Relaxed point defects in CdMgCu3In3Si4S16 (P-4)

Each is one defect in a periodic cell, named by the atoms that it adds and removes. Nearby atoms may have rearranged, and its site needn't be the most stable one. Unless it was free, the lattice is the bulk crystal's, which may come from another functional.

In in place of one S atom (Cd4Cu12In13Mg4S63Si16, charge -3), loosely relaxed in r2SCAN:
112
Lattice="11.3301 0 0 0 11.3301 0 0 0 19.4958" pbc="T T T"
Cd 5.675 5.678 0.003
Mg 2.85 8.503 0.035
Cd 0.024 5.675 0.063
Cd 11.298 11.231 0.065
S 1.325 1.529 1.385
S 6.996 1.548 1.382
S 4.33 4.056 1.357
S 10.023 4.052 1.413
S 7.04 7.236 1.425
S 4.403 9.779 1.407
S 1.358 7.253 1.465
S 9.995 9.658 1.512
Si 0.07 2.84 2.517
Si 5.673 2.83 2.463
Si 5.728 8.521 2.512
Si 0.027 8.442 2.658
S 7.058 4.098 3.426
S 1.455 4.09 3.458
S 4.359 7.306 3.546
S 1.405 9.841 3.513
S 4.352 1.631 3.611
S 10.04 1.612 3.619
S 7.091 9.713 3.633
S 10.213 7.181 3.871
Cu 8.372 2.752 4.735
Cu 2.948 8.682 4.741
In 5.721 0.021 4.946
Cu 2.883 2.944 4.878
In 5.75 5.69 4.895
Cu 8.597 8.428 4.937
In 0.072 0.016 4.996
In 0.368 5.384 5.48
S 9.313 4.319 6.074
S 1.718 1.424 6.224
S 7.299 1.426 6.221
S 4.112 4.433 6.183
S 1.889 7.393 6.22
S 4.102 10.009 6.206
S 7.221 7.141 6.297
S 9.716 10.002 6.268
Si 8.499 0.057 7.341
Si 8.354 5.643 7.332
Si 2.947 0.064 7.355
Si 2.928 5.884 7.352
In 0.905 4.477 8.118
S 7.071 10.227 8.408
S 4.319 1.212 8.451
S 9.868 1.255 8.471
S 7.021 4.478 8.548
S 9.808 6.783 8.463
S 4.423 7.041 8.471
S 1.515 10.241 8.467
In 2.644 2.869 9.558
In 8.417 8.489 9.595
In 2.832 8.481 9.653
Cu 11.316 0.045 9.81
In 8.457 2.866 9.759
Cu 5.644 11.325 9.815
Cu 5.609 5.699 9.88
Cu 10.999 5.632 9.986
S 1.179 7.064 10.981
S 10.095 9.804 11.007
S 6.869 1.457 11.114
S 4.388 4.18 11.109
S 6.917 7.131 11.143
S 4.421 9.862 11.099
S 1.185 1.36 11.253
S 9.95 4.144 11.312
Si 5.615 2.843 12.146
Si 11.322 8.448 12.078
Si 5.665 8.5 12.149
Si 11.272 2.733 12.225
S 9.953 7.264 13.233
S 1.368 9.634 13.218
S 4.263 1.612 13.275
S 1.332 3.986 13.285
S 7.017 4 13.295
S 4.286 7.293 13.261
S 7.034 9.708 13.275
S 9.882 1.563 13.353
In 5.649 0.002 14.524
In 11.316 5.641 14.514
In 5.657 5.653 14.506
In 0.012 11.269 14.483
Cu 2.815 2.815 14.599
Cu 8.452 2.806 14.634
Cu 2.814 8.472 14.567
Cu 8.505 8.477 14.559
S 1.575 1.319 15.869
S 7.243 1.32 15.926
S 4.053 4.308 15.874
S 9.724 4.286 15.88
S 1.584 7.009 15.866
S 7.274 7.003 15.862
S 9.74 9.925 15.869
S 4.047 9.951 15.859
Si 2.81 11.301 16.949
Si 2.818 5.66 16.958
Si 8.504 5.652 16.959
Si 8.511 11.281 16.954
S 4.071 1.315 18.004
S 1.551 4.34 18.033
S 7.248 4.331 18.049
S 4.076 6.99 18.044
S 9.779 6.966 18.036
S 7.26 9.941 18.029
S 9.769 1.259 18.055
S 1.576 9.971 18.054
Cd 5.685 -0.001 19.415
Mg 2.795 2.806 19.459
Mg 8.526 2.809 19.476
Mg 8.543 8.47 19.493

In in place of one S atom (Cd4Cu12In13Mg4S63Si16, charge +2, atomic moments summing to 0.7 μB), relaxed in r2SCAN:
112
Lattice="11.3301 0 0 0 11.3301 0 0 0 19.4958" pbc="T T T"
Mg 2.837 8.497 0.002
Mg 8.515 8.497 0.008
S 7.008 1.509 1.414
S 10.056 4.071 1.399
S 6.991 7.216 1.44
S 1.388 1.536 1.459
S 4.371 4.078 1.451
S 1.354 7.205 1.461
S 10.035 9.742 1.48
S 4.326 9.754 1.503
Si 0.037 2.812 2.476
Si 5.77 2.856 2.454
Si 0.027 8.461 2.531
Si 5.674 8.469 2.521
S 7.22 4.079 3.441
S 10.001 1.607 3.599
S 1.386 4.076 3.586
S 9.983 7.243 3.638
S 7.076 9.686 3.601
S 4.343 7.246 3.678
S 1.385 9.668 3.672
S 4.476 1.706 3.765
Cu 2.612 2.493 4.636
In 5.856 5.622 4.807
Cu 8.518 2.842 4.864
Cu 8.535 8.487 4.941
In 11.297 11.279 4.893
In 11.302 5.622 4.953
Cu 2.856 8.45 4.962
In 5.751 11.23 4.952
S 7.303 1.395 6.207
S 1.694 6.897 6.233
S 1.542 1.411 6.255
S 9.688 4.266 6.275
S 7.287 7.059 6.25
S 4.035 9.997 6.272
S 9.712 9.961 6.28
In 4.487 3.652 6.552
Si 2.827 0.065 7.31
Si 8.475 5.669 7.331
Si 8.509 0.036 7.351
Si 2.714 5.577 7.548
S 9.869 1.266 8.429
S 4.19 1.443 8.352
S 7.065 4.448 8.423
S 9.825 6.879 8.45
S 7.099 10.171 8.407
S 4.146 6.844 8.471
S 1.499 10.219 8.468
S 1.309 4.413 8.615
Cu 5.632 0.101 9.679
In 8.463 8.545 9.748
Cu 11.288 0.035 9.75
In 8.461 2.821 9.778
Cu 5.641 5.687 9.762
In 2.815 8.534 9.786
Cu 11.197 5.698 9.854
In 2.747 2.87 9.985
S 6.858 7.166 11.043
S 4.452 9.939 11.004
S 10.086 9.901 11.043
S 1.159 1.414 11.146
S 6.841 1.473 11.066
S 4.451 4.244 11.111
S 10.046 4.19 11.114
S 1.186 7.158 11.061
Si 5.654 8.557 12.136
Si 5.659 2.849 12.201
Si 11.273 2.819 12.22
Si 11.294 8.533 12.159
S 4.271 1.63 13.248
S 1.34 4.053 13.236
S 4.265 7.34 13.197
S 9.922 7.303 13.22
S 1.352 9.737 13.227
S 7.04 9.755 13.213
S 9.895 1.606 13.277
S 7.043 4.066 13.252
In 5.647 5.716 14.514
In 11.31 5.7 14.543
Cu 2.807 8.523 14.546
Cu 8.468 8.519 14.548
In 5.657 0.01 14.56
In 11.314 0.005 14.572
Cu 2.809 2.849 14.563
Cu 8.467 2.844 14.603
S 4.055 4.333 15.825
S 1.598 1.37 15.87
S 7.254 1.36 15.895
S 9.724 4.32 15.862
S 1.595 7.048 15.852
S 7.255 7.046 15.855
S 4.051 9.968 15.853
S 9.711 9.958 15.862
Si 2.829 -0.001 16.95
Si 2.832 5.682 16.933
Si 8.485 5.677 16.944
Si 8.494 11.318 16.965
S 4.103 1.325 18.018
S 9.775 1.311 18.03
S 1.591 4.336 18.014
S 7.239 4.334 18.026
S 4.088 7.015 18.017
S 9.748 7.008 18.022
S 1.581 9.992 18.034
S 7.243 9.976 18.041
Cd 0.019 5.687 19.431
Cd 5.656 5.673 19.438
Mg 2.852 2.832 19.462
Mg 8.509 2.818 19.457
Cd 0.013 11.315 19.482
Cd 5.634 11.279 19.453

In in place of one S atom (Cd4Cu12In13Mg4S63Si16, charge -2, atomic moments summing to 0.6 μB), loosely relaxed in r2SCAN:
112
Lattice="11.3301 0 0 0 11.3301 0 0 0 19.4958" pbc="T T T"
Cd 5.674 5.681 -0.002
Mg 2.849 8.501 0.03
Cd 0.024 5.681 0.052
Cd 11.322 11.272 0.084
S 1.334 1.577 1.434
S 6.99 1.553 1.384
S 4.32 4.074 1.377
S 10.02 4.076 1.438
S 7.045 7.239 1.426
S 4.402 9.783 1.405
S 1.366 7.243 1.478
S 10.011 9.672 1.509
Si 5.665 2.832 2.46
Si 5.731 8.527 2.5
Si 0.044 2.86 2.556
Si 0.039 8.455 2.641
S 7.058 4.089 3.439
S 4.361 7.316 3.549
S 1.406 9.838 3.537
S 4.344 1.633 3.614
S 10.014 1.603 3.624
S 1.395 4.099 3.591
S 7.088 9.727 3.625
S 10.175 7.208 3.848
Cu 8.366 2.749 4.761
Cu 2.955 8.682 4.768
In 5.713 0.023 4.934
Cu 2.896 2.936 4.908
In 5.737 5.686 4.862
Cu 8.572 8.451 4.934
In 0.069 0.031 4.991
In 0.247 5.518 5.428
S 9.355 4.312 6.081
S 1.704 1.433 6.248
S 7.289 1.407 6.248
S 4.157 4.396 6.191
S 1.892 7.315 6.178
S 4.102 10.017 6.227
S 7.211 7.127 6.267
S 9.73 9.995 6.259
Si 8.513 0.036 7.341
Si 8.351 5.656 7.316
Si 2.952 5.824 7.337
Si 2.928 0.062 7.37
In 0.908 4.423 8.09
S 9.783 6.848 8.417
S 4.409 7.028 8.446
S 1.507 10.196 8.449
S 7.105 10.183 8.423
S 4.272 1.221 8.491
S 9.875 1.236 8.473
S 7.036 4.482 8.527
In 2.638 2.884 9.634
In 8.447 2.843 9.748
In 2.849 8.476 9.665
In 8.431 8.503 9.676
Cu 0.012 0.036 9.798
Cu 5.648 11.31 9.799
Cu 5.607 5.694 9.855
Cu 10.951 5.699 9.961
S 1.184 7.059 10.973
S 10.109 9.817 11.018
S 6.871 1.445 11.101
S 4.404 4.183 11.106
S 6.91 7.128 11.122
S 4.423 9.859 11.094
S 9.988 4.127 11.243
S 1.207 1.332 11.262
Si 5.63 2.839 12.145
Si 11.323 8.436 12.087
Si 11.291 2.725 12.213
Si 5.661 8.498 12.154
S 9.949 7.251 13.223
S 1.367 9.628 13.21
S 4.279 1.611 13.271
S 9.888 1.561 13.326
S 1.335 3.99 13.27
S 7.03 4.003 13.284
S 4.29 7.278 13.252
S 7.034 9.703 13.268
In 5.66 5.644 14.519
In 11.317 5.634 14.524
In 0.008 11.267 14.483
In 5.653 11.328 14.538
Cu 2.816 2.812 14.585
Cu 8.462 2.802 14.621
Cu 2.819 8.465 14.561
Cu 8.505 8.472 14.556
S 1.576 1.314 15.853
S 7.254 1.323 15.92
S 4.048 4.301 15.87
S 9.723 4.28 15.879
S 1.585 7.01 15.862
S 7.275 7 15.861
S 4.042 9.946 15.858
S 9.741 9.926 15.863
Si 2.809 11.3 16.948
Si 8.506 5.65 16.96
Si 2.817 5.659 16.957
Si 8.519 11.286 16.958
S 4.069 1.32 17.999
S 1.549 4.339 18.032
S 4.076 6.99 18.039
S 9.783 6.97 18.03
S 7.264 9.945 18.025
S 9.776 1.265 18.062
S 7.25 4.33 18.054
S 1.571 9.983 18.067
Cd 5.685 0.002 19.405
Mg 2.805 2.815 19.458
Mg 8.532 2.816 19.484
Mg 8.55 8.476 19.489

In in place of one Cu atom (Cd4Cu11In13Mg4S64Si16, charge +2), relaxed in r2SCAN:
112
Lattice="11.3301 0 0 0 11.3301 0 0 0 19.4958" pbc="T T T"
Mg 8.494 2.831 0.008
Mg 2.836 8.5 0.008
S 1.329 1.571 1.453
S 6.983 1.571 1.465
S 4.326 4.103 1.453
S 9.999 4.1 1.46
S 1.331 7.23 1.459
S 7.005 7.227 1.453
S 4.347 9.759 1.465
S 10.002 9.758 1.453
Si 0.001 2.835 2.519
Si 5.652 2.842 2.521
Si -0.001 8.494 2.519
Si 5.678 8.488 2.521
S 4.28 1.62 3.626
S 9.957 1.61 3.616
S 1.367 4.051 3.628
S 7.025 4.062 3.619
S 4.306 7.267 3.619
S 9.963 7.278 3.627
S 1.375 9.72 3.615
S 7.051 9.71 3.625
In 0.001 0 4.874
In 5.666 0 4.862
Cu 2.82 2.839 4.934
Cu 8.495 2.845 4.901
In 0.001 5.665 4.905
In 5.666 5.665 4.923
Cu 2.837 8.486 4.901
Cu 8.513 8.495 4.935
S 7.266 1.383 6.222
S 9.719 4.285 6.238
S 1.612 7.046 6.238
S 4.065 9.948 6.222
S 1.594 1.37 6.275
S 4.048 4.29 6.257
S 7.283 7.042 6.257
S 9.738 9.961 6.275
Si 2.884 0.02 7.265
Si 2.827 5.675 7.307
Si 8.505 5.657 7.307
Si 8.448 11.311 7.266
S 4.227 1.186 8.43
S 9.776 1.353 8.355
S 1.447 4.458 8.412
S 7.108 4.462 8.413
S 4.225 6.871 8.412
S 9.886 6.873 8.411
S 1.557 9.979 8.355
S 7.106 10.145 8.432
In 2.947 2.93 9.636
In 8.389 8.403 9.637
In 0.002 0.002 9.742
Cu 0.002 5.667 9.722
Cu 5.667 5.668 9.744
Cu 5.666 0.001 9.77
In 8.402 2.943 9.854
In 2.932 8.389 9.854
S 6.874 1.449 11.086
S 1.35 1.557 11.136
S 4.464 4.223 11.081
S 10.144 4.224 11.064
S 1.19 7.109 11.065
S 6.87 7.11 11.082
S 9.984 9.777 11.137
S 4.459 9.884 11.086
Si 5.657 2.828 12.189
Si 11.311 2.883 12.227
Si 0.023 8.45 12.227
Si 5.676 8.505 12.19
S 9.958 1.594 13.218
S 7.045 4.048 13.24
S 4.287 7.284 13.239
S 1.375 9.739 13.219
S 4.282 1.612 13.255
S 1.387 4.064 13.268
S 9.946 7.269 13.267
S 7.05 9.721 13.255
In 0.001 0.002 14.612
In 5.666 0.001 14.582
Cu 2.844 2.836 14.585
Cu 8.497 2.821 14.557
In 0.001 5.666 14.619
In 5.666 5.666 14.567
Cu 2.836 8.512 14.556
Cu 8.49 8.496 14.585
S 1.61 1.372 15.879
S 7.279 1.366 15.866
S 4.063 4.309 15.873
S 9.716 4.285 15.867
S 1.617 7.047 15.867
S 7.27 7.023 15.873
S 4.053 9.967 15.866
S 9.723 9.961 15.878
Si 2.836 -0.001 16.976
Si 8.496 0.002 16.976
Si 2.841 5.677 16.971
Si 8.491 5.654 16.972
S 4.099 1.334 18.034
S 9.759 1.333 18.039
S 1.571 4.343 18.026
S 7.231 4.323 18.036
S 4.101 7.008 18.037
S 9.76 6.988 18.027
S 1.573 9.998 18.039
S 7.232 9.997 18.033
Cd 0 0 19.491
Cd 5.665 0 19.491
Mg 2.83 2.837 19.487
Cd 0 5.665 19.49
Cd 5.666 5.665 19.488
Mg 8.5 8.494 19.487

In in place of one Cu atom (Cd4Cu11In13Mg4S64Si16, charge +1, atomic moments summing to 0.7 μB), relaxed in r2SCAN:
112
Lattice="11.3301 0 0 0 11.3301 0 0 0 19.4958" pbc="T T T"
Mg 8.497 2.828 0.009
Cd 0 5.665 -0.001
Mg 2.834 8.502 0.009
S 1.326 1.572 1.446
S 4.315 4.115 1.443
S 7.016 7.216 1.442
S 10.005 9.759 1.446
S 6.978 1.575 1.454
S 9.999 4.099 1.458
S 1.332 7.231 1.458
S 4.352 9.755 1.454
Si -0.001 2.832 2.521
Si 5.641 2.848 2.505
Si 0.001 8.498 2.521
Si 5.689 8.482 2.506
S 4.267 1.618 3.582
S 9.966 1.608 3.623
S 1.36 4.044 3.631
S 7.01 4.066 3.605
S 4.321 7.263 3.605
S 9.97 7.286 3.631
S 1.365 9.722 3.623
S 7.063 9.712 3.582
In 5.665 0 4.814
In 0 -0.001 4.917
Cu 2.823 2.819 4.928
Cu 8.48 2.843 4.889
In 0 5.665 4.918
In 5.666 5.665 4.935
Cu 2.85 8.486 4.889
Cu 8.508 8.512 4.929
S 7.207 1.394 6.175
S 4.052 4.273 6.245
S 9.7 4.295 6.217
S 1.63 7.035 6.218
S 7.278 7.058 6.245
S 4.122 9.936 6.176
S 1.633 1.336 6.275
S 9.697 9.994 6.275
Si 8.416 0.043 7.264
Si 2.832 5.661 7.302
Si 8.499 5.67 7.302
Si 2.914 11.288 7.265
S 9.725 1.435 8.254
S 1.604 9.898 8.259
S 4.216 1.174 8.437
S 1.46 4.448 8.408
S 7.113 4.482 8.418
S 4.219 6.85 8.415
S 9.874 6.881 8.407
S 7.116 10.157 8.438
In 2.935 2.916 9.674
Cu 0.002 5.667 9.707
Cu 5.667 5.668 9.742
In 8.4 8.416 9.673
In 0.003 0.008 9.768
Cu 5.666 0 9.777
In 8.428 2.923 9.814
In 2.905 8.407 9.814
S 6.888 1.456 11.084
S 4.488 4.226 11.078
S 10.16 4.215 11.053
S 1.175 7.115 11.055
S 6.847 7.109 11.079
S 4.444 9.875 11.084
S 1.46 1.62 11.244
S 9.881 9.714 11.236
Si 5.679 2.836 12.186
Si 0.054 2.921 12.223
Si 11.281 8.412 12.222
Si 5.655 8.498 12.186
S 10.006 1.638 13.214
S 1.329 9.694 13.215
S 4.304 1.639 13.277
S 1.398 4.131 13.321
S 7.064 4.05 13.252
S 9.935 7.204 13.319
S 4.269 7.282 13.252
S 7.03 9.695 13.276
In 0.002 0 14.574
In 5.666 0.001 14.573
Cu 8.521 2.82 14.558
Cu 2.846 2.854 14.6
In 5.666 5.666 14.556
Cu 2.814 8.512 14.559
Cu 8.487 8.479 14.599
In 0 5.668 14.684
S 1.606 1.368 15.869
S 7.288 1.36 15.859
S 4.071 4.322 15.892
S 9.717 4.265 15.916
S 7.261 7.01 15.89
S 1.616 7.068 15.916
S 4.046 9.972 15.861
S 9.726 9.964 15.87
Si 2.832 0.004 16.968
Si 8.482 5.64 16.984
Si 2.849 5.692 16.984
Si 8.5 11.329 16.968
S 4.097 1.335 18.032
S 9.757 1.325 18.047
S 1.581 4.352 18.037
S 9.751 6.979 18.038
S 1.576 10.005 18.045
S 7.235 9.997 18.032
S 7.219 4.314 18.051
S 4.113 7.018 18.051
Cd 0.001 0 19.492
Cd 5.665 0 19.486
Mg 2.83 2.835 19.487
Cd 5.666 5.665 19.492
Mg 8.501 8.497 19.487

In in place of one Mg atom (Cd4Cu12In13Mg3S64Si16, charge -1), relaxed in r2SCAN:
112
Lattice="11.3301 0 0 0 11.3301 0 0 0 19.4958" pbc="T T T"
Mg 2.827 8.5 0.046
Cd 0.052 0.039 0.069
Cd 5.607 5.617 0.067
S 6.94 1.661 1.416
S 10.1 3.982 1.388
S 1.316 7.168 1.443
S 6.966 7.283 1.441
S 10.023 9.702 1.444
S 4.341 9.814 1.458
S 1.267 1.272 1.873
S 4.42 4.346 1.856
Si 11.307 8.415 2.534
Si 5.683 8.564 2.54
Si 11.284 2.711 2.629
Si 5.739 2.934 2.638
S 9.935 7.207 3.639
S 7.057 9.769 3.644
S 9.838 1.599 3.74
S 4.379 1.65 3.688
S 1.306 4.003 3.681
S 7.171 4.065 3.749
S 4.339 7.358 3.673
S 1.325 9.61 3.673
Cu 2.838 2.826 4.946
In 5.682 5.667 4.907
Cu 8.501 8.492 4.933
In 11.322 11.318 4.894
In 5.68 0.01 4.993
In 11.322 5.641 4.984
Cu 2.836 8.49 4.978
Cu 8.505 2.83 5.096
S 1.61 1.349 6.238
S 4.056 4.307 6.243
S 1.612 7.035 6.279
S 7.285 7.044 6.269
S 9.715 9.949 6.262
S 4.052 9.951 6.282
S 7.256 1.378 6.359
S 9.75 4.282 6.364
Si 2.844 5.665 7.345
Si 2.82 11.324 7.346
Si 8.492 5.675 7.364
Si 8.51 11.315 7.364
S 4.193 1.219 8.429
S 1.469 4.445 8.431
S 4.207 6.884 8.444
S 9.874 6.892 8.441
S 1.454 10.109 8.447
S 7.128 10.1 8.441
S 9.884 1.199 8.455
S 7.118 4.459 8.453
Cu 5.668 0.009 9.726
In 2.829 2.83 9.747
In 8.501 2.831 9.738
Cu 11.329 5.656 9.735
In 8.502 8.496 9.746
Cu 5.656 5.667 9.757
In 2.831 8.497 9.758
Cu 0.009 11.323 9.765
S 6.884 1.454 11.047
S 1.209 7.111 11.05
S 4.464 9.882 11.039
S 1.217 1.472 11.068
S 4.442 4.195 11.062
S 10.108 4.211 11.054
S 6.899 7.121 11.051
S 10.101 9.865 11.059
Si 5.667 2.822 12.143
Si 5.684 8.507 12.121
Si 11.32 8.485 12.137
Si 11.323 2.846 12.154
S 4.29 7.261 13.131
S 1.382 9.756 13.128
S 9.953 1.611 13.219
S 7.039 4.055 13.206
S 9.964 7.278 13.247
S 7.05 9.711 13.228
S 4.311 1.613 13.252
S 1.349 4.054 13.263
Cu 2.859 8.535 14.384
Cu 2.835 2.833 14.545
Cu 8.479 2.822 14.507
In 5.651 5.68 14.497
In 0.018 11.321 14.509
In 0.006 5.673 14.634
Cu 8.498 8.492 14.558
In 5.682 11.323 14.58
S 1.618 7.205 15.726
S 1.656 1.298 15.817
S 7.35 1.336 15.839
S 9.595 4.337 15.811
S 4.014 4.375 15.807
S 4.08 9.856 15.766
S 7.205 7.063 15.859
S 9.772 9.942 15.855
Si 2.719 5.749 16.827
Si 2.937 11.278 16.88
Si 8.412 5.685 16.955
Si 8.562 11.314 16.956
S 1.235 4.454 17.514
S 4.327 1.269 17.709
S 9.811 1.318 18.048
S 7.174 4.341 18.05
S 9.7 6.967 18.048
S 3.976 6.91 18.104
S 7.283 10.026 18.052
S 1.662 10.067 18.09
Cd 0.056 5.603 19.402
Cd 5.633 0.05 19.451
Mg 8.498 2.834 19.457
In 2.735 2.915 19.48
Mg 8.494 8.496 19.494

In in place of one Cd atom (Cd3Cu12In13Mg4S64Si16, charge +1), loosely relaxed in r2SCAN:
112
Lattice="11.3301 0 0 0 11.3301 0 0 0 19.4958" pbc="T T T"
Cd 5.665 0 0
Mg 8.466 2.853 0.026
Cd 5.665 5.666 -0.002
Mg 2.865 8.478 0.026
S 1.286 1.548 1.399
S 10.044 9.784 1.402
S 6.986 1.568 1.457
S 4.331 4.093 1.459
S 9.998 4.091 1.453
S 1.334 7.24 1.453
S 6.999 7.236 1.461
S 4.342 9.764 1.458
Si 5.658 2.829 2.546
Si 5.671 8.501 2.546
Si 11.288 2.825 2.556
Si 0.042 8.505 2.556
S 4.3 1.594 3.631
S 9.958 1.569 3.631
S 1.351 4.026 3.617
S 7.02 4.055 3.634
S 4.311 7.275 3.635
S 9.979 7.303 3.617
S 7.03 9.735 3.631
S 1.373 9.76 3.63
Cu 2.835 2.824 4.929
Cu 8.492 2.822 4.924
Cu 2.837 8.508 4.926
Cu 8.494 8.506 4.93
In 0 0 5.019
In 5.665 0 4.98
In -0.001 5.665 4.96
In 5.664 5.664 4.973
S 9.707 4.286 6.243
S 1.622 7.043 6.244
S 1.626 1.386 6.276
S 7.285 1.379 6.266
S 4.041 4.283 6.255
S 7.289 7.045 6.255
S 9.705 9.944 6.275
S 4.045 9.951 6.267
Si 2.833 5.665 7.345
Si 8.499 5.665 7.345
Si 2.839 0 7.362
Si 8.492 0 7.36
S 4.215 1.219 8.44
S 9.871 1.217 8.439
S 1.457 4.449 8.429
S 7.122 4.45 8.43
S 4.209 6.88 8.43
S 9.876 6.881 8.429
S 1.459 10.113 8.439
S 7.117 10.112 8.44
Cu 0 0 9.746
In 2.834 2.836 9.746
In 8.493 2.835 9.749
Cu 0 5.665 9.738
Cu 5.665 5.665 9.745
In 2.837 8.495 9.748
In 8.497 8.493 9.745
Cu 5.666 0 9.752
S 1.219 1.457 11.059
S 6.884 1.454 11.068
S 4.447 4.21 11.066
S 10.109 4.216 11.057
S 1.222 7.113 11.056
S 6.884 7.12 11.066
S 4.447 9.876 11.067
S 10.111 9.873 11.059
Si 0 2.839 12.13
Si 5.665 2.832 12.145
Si 0.001 8.492 12.128
Si 5.665 8.498 12.145
S 9.945 1.628 13.222
S 1.378 4.043 13.23
S 7.045 4.04 13.241
S 4.285 7.291 13.241
S 9.954 7.287 13.23
S 1.385 9.702 13.221
S 4.288 1.626 13.253
S 7.042 9.704 13.252
In 0 0 14.474
In 5.666 0.001 14.531
In 0 5.665 14.515
In 5.666 5.665 14.521
Cu 2.822 2.838 14.565
Cu 8.506 2.838 14.562
Cu 2.824 8.493 14.561
Cu 8.509 8.493 14.565
S 1.569 1.372 15.866
S 7.302 1.35 15.88
S 4.057 4.31 15.862
S 9.737 4.3 15.867
S 1.592 7.032 15.866
S 7.272 7.022 15.862
S 4.03 9.979 15.879
S 9.762 9.958 15.866
Si 2.826 0.042 16.937
Si 2.83 5.673 16.946
Si 8.499 5.659 16.946
Si 8.505 11.288 16.939
S 4.088 1.335 18.042
S 1.571 4.343 18.038
S 7.238 4.331 18.036
S 4.091 7 18.036
S 9.757 6.989 18.039
S 7.242 9.995 18.043
S 9.779 1.29 18.096
S 1.552 10.042 18.096
In -0.001 0 19.492
Mg 2.852 2.863 19.473
Cd 0 5.666 19.489
Mg 8.478 8.468 19.477

In in place of one Cd atom (Cd3Cu12In13Mg4S64Si16, charge -1), relaxed in r2SCAN:
112
Lattice="11.3301 0 0 0 11.3301 0 0 0 19.4958" pbc="T T T"
Cd 5.664 0 0.005
In 11.318 0.037 0.045
Mg 2.841 2.821 0.013
Cd 5.666 5.667 0.004
Mg 8.493 8.509 0.002
S 10.07 4.058 1.439
S 7.015 1.573 1.456
S 4.367 4.088 1.457
S 6.969 7.247 1.454
S 1.276 7.253 1.45
S 4.319 9.754 1.458
S 1.552 1.69 1.702
S 9.813 9.632 1.67
Si 5.696 2.836 2.543
Si 5.642 8.495 2.545
Si 0.11 2.894 2.599
Si 11.233 8.426 2.595
S 10.026 1.659 3.647
S 7.053 4.068 3.644
S 4.284 7.26 3.642
S 1.311 9.664 3.647
S 4.344 1.632 3.675
S 1.381 4.166 3.743
S 9.95 7.166 3.738
S 6.997 9.701 3.671
Cu 8.517 2.834 4.94
Cu 2.821 8.491 4.942
In 0.002 11.326 4.929
Cu 2.849 2.856 4.952
In 5.667 5.664 4.951
Cu 8.485 8.476 4.952
In 5.668 11.329 4.976
In 11.327 5.666 5.111
S 1.624 1.377 6.249
S 7.298 1.375 6.266
S 9.692 4.241 6.347
S 4.064 4.304 6.289
S 7.27 7.025 6.287
S 1.639 7.084 6.345
S 4.037 9.954 6.268
S 9.709 9.952 6.253
Si 2.827 0.005 7.344
Si 8.505 11.324 7.346
Si 8.471 5.641 7.375
Si 2.86 5.687 7.375
S 4.206 1.217 8.434
S 9.873 1.206 8.446
S 1.473 4.461 8.443
S 9.857 6.866 8.444
S 1.457 10.124 8.445
S 7.124 10.111 8.435
S 7.094 4.429 8.458
S 4.235 6.899 8.459
Cu 0.001 0.001 9.75
In 2.83 2.83 9.746
In 8.5 2.828 9.747
Cu 0.001 5.664 9.746
In 2.829 8.501 9.746
In 8.501 8.5 9.746
Cu 5.665 11.329 9.737
Cu 5.667 5.665 9.752
S 6.869 1.467 11.05
S 4.429 4.231 11.045
S 6.9 7.101 11.046
S 4.457 9.863 11.05
S 1.21 1.46 11.055
S 10.111 4.208 11.057
S 1.217 7.124 11.058
S 10.121 9.871 11.054
Si 11.324 2.832 12.147
Si 5.645 2.85 12.12
Si 0.004 8.5 12.149
Si 5.681 8.48 12.12
S 4.247 1.634 13.155
S 9.951 1.625 13.239
S 1.373 4.042 13.228
S 7.027 4.056 13.208
S 4.298 7.275 13.209
S 9.951 7.29 13.226
S 1.378 9.706 13.241
S 7.075 9.698 13.158
In 5.655 11.327 14.405
Cu 2.839 2.825 14.544
Cu 8.474 2.842 14.538
In 5.664 5.667 14.531
In 11.327 5.668 14.523
Cu 2.848 8.485 14.544
Cu 8.486 8.506 14.542
In 11.327 -0.001 14.556
S 1.655 1.316 15.837
S 7.166 1.381 15.761
S 4.072 4.288 15.849
S 9.701 4.331 15.824
S 1.623 7 15.832
S 7.256 7.043 15.85
S 4.143 9.95 15.774
S 9.673 10.01 15.834
Si 8.442 0.094 16.882
Si 2.837 5.643 16.948
Si 8.491 5.685 16.945
Si 2.877 11.24 16.905
S 9.659 1.512 17.793
S 1.65 9.842 17.843
S 4.065 1.276 18.044
S 1.578 4.316 18.029
S 7.249 4.364 18.047
S 4.08 6.967 18.047
S 9.755 7.01 18.024
S 7.27 10.062 18.042
Mg 8.527 2.824 19.474
Cd 0.001 5.666 19.477
Mg 2.806 8.5 19.482
